Relaxed structures: P42/mnm TaO2(100) on P63/mmc CuAlO2(11-20)

4 cells of TaO2(100) on 1 of CuAlO2(11-20), with [010] along [1-100]; the film is strained by −0.8% and −1.0% in the plane and +1.2% along its normal. The learned potential PET-MAD placed the film on the substrate, for up to three pairs of terminations. DFT then relaxed up to 6 Å on each side of the interface, with the rest of the substrate held and the rest of the film rigid, and the same atoms of each slab alone.

The interface (26 Al, 26 Cu, 92 O and 20 Ta atoms), relaxed in r2SCAN+rVV10:
164
Lattice="4.9078 0 0 0 11.297 0 0 0 44.8" pbc="T T F"
O 3.458 0.955 7.226
O 3.457 4.684 7.231
O 1.452 6.603 7.228
O 1.451 10.332 7.233
Cu 3.478 2.82 7.297
Cu 1.434 8.467 7.299
Al 0 5.644 7.484
Al 0.001 11.294 7.485
Al 2.454 5.647 8.564
Al 2.454 11.295 8.563
O 0.875 0.986 8.717
O 0.873 4.658 8.72
O 4.035 6.635 8.717
O 4.035 10.308 8.719
Cu 0.852 2.822 8.768
Cu 4.055 8.471 8.768
O 3.286 0.959 10.096
Cu 3.289 2.823 10.107
O 3.285 4.687 10.097
O 1.622 6.607 10.096
Cu 1.621 8.473 10.106
O 1.622 10.338 10.097
Al 4.907 -0.001 10.161
Al 4.907 5.649 10.162
Al 2.454 0 11.512
O 0.822 0.966 11.544
Cu 0.823 2.824 11.544
O 0.821 4.681 11.545
Al 2.454 5.649 11.512
O 4.088 6.616 11.545
Cu 4.088 8.473 11.544
O 4.087 10.33 11.545
Al 0 0 12.955
O 3.272 0.963 12.955
Cu 3.272 2.824 12.955
O 3.272 4.686 12.955
Al 0 5.649 12.955
O 1.636 6.611 12.955
Cu 1.636 8.473 12.955
O 1.636 10.334 12.955
Al 2.454 0 14.371
O 0.818 0.963 14.371
Cu 0.818 2.824 14.371
O 0.818 4.686 14.371
Al 2.454 5.649 14.371
O 4.09 6.611 14.371
Cu 4.09 8.473 14.371
O 4.09 10.334 14.371
Al 0 0 15.788
O 3.272 0.963 15.788
Cu 3.272 2.824 15.788
O 3.272 4.686 15.788
Al 0 5.649 15.788
O 1.636 6.611 15.788
Cu 1.636 8.473 15.788
O 1.636 10.334 15.788
Al 2.454 0 17.205
O 0.818 0.963 17.205
Cu 0.818 2.824 17.205
O 0.818 4.686 17.205
Al 2.454 5.649 17.205
O 4.09 6.611 17.205
Cu 4.09 8.473 17.205
O 4.09 10.334 17.205
Al 0 0 18.622
O 3.272 0.963 18.622
Cu 3.272 2.824 18.622
O 3.272 4.686 18.622
Al 0 5.649 18.622
O 1.636 6.611 18.622
Cu 1.636 8.473 18.622
O 1.636 10.334 18.622
O 0.811 4.683 20.024
Al 2.448 5.642 20.031
O 4.084 6.626 20.024
Cu 4.088 8.479 20.03
Al 2.457 0.005 20.066
O 0.82 0.958 20.054
Cu 0.815 2.82 20.055
O 4.091 10.33 20.052
O 3.265 4.689 21.415
Al 4.892 5.652 21.412
O 1.622 6.608 21.45
Cu 1.63 8.47 21.399
O 3.281 0.942 21.499
Cu 3.28 2.814 21.467
O 1.639 10.329 21.481
Al 0.006 11.287 21.47
Cu 0.822 2.812 22.839
O 0.801 4.674 22.829
O 0.847 0.953 22.907
Al 2.427 5.593 22.885
O 4.066 6.618 22.862
Cu 4.113 8.475 22.865
O 4.093 10.333 22.944
Al 2.462 11.291 22.991
Cu 1.73 8.416 23.882
Cu 3.324 2.766 24.12
Al 4.764 5.514 24.124
Al 4.876 0.106 24.247
O 3.239 4.583 24.153
O 1.665 6.615 24.284
O 1.61 10.205 24.283
O 3.268 0.943 24.405
O 1.164 2.882 25.528
O 0.063 5.538 25.828
O 0.026 8.467 25.751
O 0.536 0.275 25.899
Ta 1.499 7.066 26.292
Ta 1.346 9.736 26.369
Ta 1.42 4.4 26.694
Ta 1.929 1.474 26.783
O 2.774 11.038 27.169
O 2.907 3.14 27.289
O 2.716 5.761 27.368
O 2.57 8.472 27.353
O 0.274 7.05 27.93
O 0.244 9.929 27.98
O 0.563 1.55 28.081
O 0.29 4.248 28.169
Ta 3.966 0.127 28.84
Ta 3.98 2.702 28.942
Ta 3.977 8.445 28.876
Ta 3.969 5.791 28.958
O 2.816 4.249 29.892
O 2.771 7.135 29.909
O 2.861 9.949 29.878
O 2.811 1.399 30.014
O 0.374 0.025 30.399
O 0.336 8.516 30.398
O 0.308 2.865 30.511
O 0.303 5.677 30.472
Ta 1.502 1.449 31.399
Ta 1.502 4.273 31.399
Ta 1.502 7.097 31.399
Ta 1.502 9.921 31.399
O 2.613 0.036 32.446
O 2.613 2.86 32.446
O 2.613 5.685 32.446
O 2.613 8.509 32.446
O 0.198 1.442 32.921
O 0.198 4.266 32.921
O 0.198 7.09 32.921
O 0.198 9.914 32.921
Ta 3.937 0.032 33.891
Ta 3.937 2.856 33.891
Ta 3.937 5.68 33.891
Ta 3.937 8.504 33.891
O 2.753 1.444 34.914
O 2.753 4.268 34.914
O 2.753 7.092 34.914
O 2.753 9.917 34.914
O 0.154 0.036 35.596
O 0.154 2.861 35.596
O 0.154 5.685 35.596
O 0.154 8.509 35.596
Ta 1.445 1.45 36.292
Ta 1.445 4.274 36.292
Ta 1.445 7.098 36.292
Ta 1.445 9.923 36.292
O 1.869 0.037 37.551
O 1.869 2.861 37.551
O 1.869 5.686 37.551
O 1.869 8.51 37.551

The slab of P63/mmc CuAlO2(11-20) alone (26 Al, 26 Cu and 52 O atoms), relaxed in r2SCAN+rVV10:
104
Lattice="4.9078 0 0 0 11.297 0 0 0 30.24" pbc="T T F"
O 3.458 0.955 6.56
Cu 3.478 2.82 6.63
O 3.457 4.684 6.565
O 1.452 6.603 6.562
Cu 1.434 8.467 6.633
O 1.451 10.332 6.567
Al 0 5.644 6.818
Al 0.001 11.294 6.819
Al 2.454 5.647 7.898
Al 2.454 11.295 7.897
O 0.875 0.986 8.051
Cu 0.852 2.822 8.102
O 0.873 4.658 8.054
O 4.035 6.635 8.051
Cu 4.055 8.471 8.102
O 4.035 10.308 8.052
O 3.286 0.959 9.43
Cu 3.289 2.823 9.44
O 3.285 4.687 9.431
O 1.622 6.607 9.43
Cu 1.621 8.473 9.44
O 1.622 10.338 9.43
Al 4.907 -0.001 9.495
Al 4.907 5.649 9.496
Al 2.454 0 10.846
Al 2.454 5.649 10.845
O 0.822 0.966 10.878
Cu 0.823 2.824 10.878
O 0.821 4.681 10.879
O 4.088 6.616 10.879
Cu 4.088 8.473 10.878
O 4.087 10.33 10.879
Al 0 0 12.289
O 3.272 0.963 12.289
Cu 3.272 2.824 12.289
O 3.272 4.686 12.289
Al 0 5.649 12.289
O 1.636 6.611 12.289
Cu 1.636 8.473 12.289
O 1.636 10.334 12.289
Al 2.454 0 13.705
O 0.818 0.963 13.705
Cu 0.818 2.824 13.705
O 0.818 4.686 13.705
Al 2.454 5.649 13.705
O 4.09 6.611 13.705
Cu 4.09 8.473 13.705
O 4.09 10.334 13.705
Al 0 0 15.122
O 3.272 0.963 15.122
Cu 3.272 2.824 15.122
O 3.272 4.686 15.122
Al 0 5.649 15.122
O 1.636 6.611 15.122
Cu 1.636 8.473 15.122
O 1.636 10.334 15.122
Al 2.454 0 16.539
O 0.818 0.963 16.539
Cu 0.818 2.824 16.539
O 0.818 4.686 16.539
Al 2.454 5.649 16.539
O 4.09 6.611 16.539
Cu 4.09 8.473 16.539
O 4.09 10.334 16.539
Al 0 0 17.956
O 3.272 0.963 17.956
Cu 3.272 2.824 17.956
O 3.272 4.686 17.956
Al 0 5.649 17.956
O 1.636 6.611 17.956
Cu 1.636 8.473 17.956
O 1.636 10.334 17.956
Al 2.454 0 19.396
O 0.821 0.967 19.367
Cu 0.822 2.825 19.358
O 0.822 4.683 19.367
Al 2.454 5.649 19.396
O 4.087 6.615 19.367
Cu 4.087 8.473 19.359
O 4.086 10.331 19.367
Al 0 0.001 20.749
Al 0 5.649 20.749
O 3.284 0.961 20.814
Cu 3.289 2.825 20.807
O 3.284 4.689 20.814
O 1.624 6.609 20.814
Cu 1.619 8.473 20.808
O 1.623 10.337 20.814
Cu 0.852 2.825 22.125
Cu 4.056 8.473 22.125
O 0.872 0.986 22.184
O 0.872 4.664 22.184
O 4.037 6.635 22.184
O 4.037 10.312 22.184
Al 2.454 0.001 22.342
Al 2.454 5.649 22.342
Al 0.001 0.001 23.42
Al 0.001 5.649 23.42
Cu 3.466 2.825 23.598
Cu 1.444 8.473 23.597
O 3.458 0.958 23.679
O 3.458 4.692 23.679
O 1.45 6.606 23.678
O 1.45 10.341 23.678

The strained slab of P42/mnm TaO2(100) alone (40 O and 20 Ta atoms), relaxed in r2SCAN+rVV10:
60
Lattice="4.9078 0 0 0 11.297 0 0 0 25.6" pbc="T T F"
O 1.07 0.124 6.607
O 1.081 2.829 6.603
O 0.893 5.697 6.838
O 0.897 8.557 6.838
Ta 1.547 4.148 7.854
Ta 1.431 7.127 7.935
Ta 1.549 10.105 7.857
Ta 1.426 1.478 8.077
O 2.749 5.721 8.594
O 2.75 8.53 8.595
O 2.841 0.108 8.658
O 2.838 2.852 8.662
O 0.249 4.277 9.242
O 0.252 9.976 9.244
O 0.17 7.127 9.302
O 0.123 1.479 9.394
Ta 3.929 5.637 10.322
Ta 3.929 8.618 10.322
Ta 3.93 3.017 10.376
Ta 3.929 11.237 10.376
O 2.761 7.127 11.242
O 2.77 1.478 11.261
O 2.687 4.335 11.284
O 2.687 9.918 11.285
O 0.311 0.102 11.819
O 0.31 2.857 11.82
O 0.302 5.746 11.801
O 0.301 8.509 11.803
Ta 1.466 1.48 12.817
Ta 1.466 4.305 12.817
Ta 1.466 7.129 12.817
Ta 1.466 9.953 12.817
O 2.578 0.068 13.864
O 2.578 2.892 13.864
O 2.578 5.716 13.864
O 2.578 8.541 13.864
O 0.163 1.473 14.339
O 0.163 4.298 14.339
O 0.163 7.122 14.339
O 0.163 9.946 14.339
Ta 3.901 0.063 15.309
Ta 3.901 2.888 15.309
Ta 3.901 5.712 15.309
Ta 3.901 8.536 15.309
O 2.717 1.476 16.332
O 2.717 4.3 16.332
O 2.717 7.124 16.332
O 2.717 9.948 16.332
O 0.118 0.068 17.014
O 0.118 2.893 17.014
O 0.118 5.717 17.014
O 0.118 8.541 17.014
Ta 1.409 1.482 17.71
Ta 1.409 4.306 17.71
Ta 1.409 7.13 17.71
Ta 1.409 9.955 17.71
O 1.833 0.069 18.969
O 1.833 2.893 18.969
O 1.833 5.717 18.969
O 1.833 8.541 18.969
